Relaxed surfaces of Sc3Ti5N8 (R-3m)

Miller indices refer to the conventional cell with roughly a = 6.1 Å, c = 15.1 Å. A slab's termination, or an adsorbate's site, needn't be the most stable one. Unless it was free, the lattice is the bulk crystal's, which may come from another functional.

A (01-12) slab (24 N, 9 Sc and 15 Ti atoms), relaxed in r2SCAN with the first 16 atoms held:
48
Lattice="6.103 0 0 0 6.118 0 0 0 25.7792" pbc="T T F"
Sc 1.526 1.567 11.811
Sc 4.577 1.567 11.811
N 3.051 3.149 11.811
Ti 1.526 4.626 11.811
Ti 4.577 4.626 11.811
N 0 6.103 11.811
N 3.051 6.098 11.771
N 0 3.154 11.851
N 1.5 4.607 13.934
N 4.603 4.607 13.934
Ti 0 0.045 13.971
Sc 3.051 0.045 13.971
N 1.5 1.601 14.008
N 4.603 1.601 14.008
Ti 0 3.104 13.971
Ti 3.051 3.104 13.971
N 0 2.994 7.448
N 0 0.095 7.492
N 3.051 0.099 7.487
N 3.051 3.002 7.493
Sc 1.528 4.613 7.49
Sc 4.575 4.613 7.49
Ti 1.533 1.545 7.653
Ti 4.57 1.545 7.653
N 1.551 1.534 9.603
N 4.552 1.534 9.603
N 1.546 4.641 9.646
N 4.557 4.641 9.646
Sc 0 3.112 9.672
Ti 3.051 3.161 9.666
Ti 0 6.091 9.666
Ti 3.051 6.103 9.674
N 0 0.096 16.127
Ti 1.505 1.598 16.126
Ti 4.598 1.598 16.126
N 0 3.06 16.146
N 3.051 3.066 16.128
Sc 1.513 4.626 16.112
Sc 4.59 4.626 16.112
N 3.051 0.1 16.195
Ti 0 0.111 18.129
Ti 3.051 3.065 18.129
Ti 3.051 0.045 18.159
N 1.558 1.559 18.297
N 4.545 1.559 18.297
Sc 0 3.138 18.33
N 1.567 4.693 18.324
N 4.536 4.693 18.324
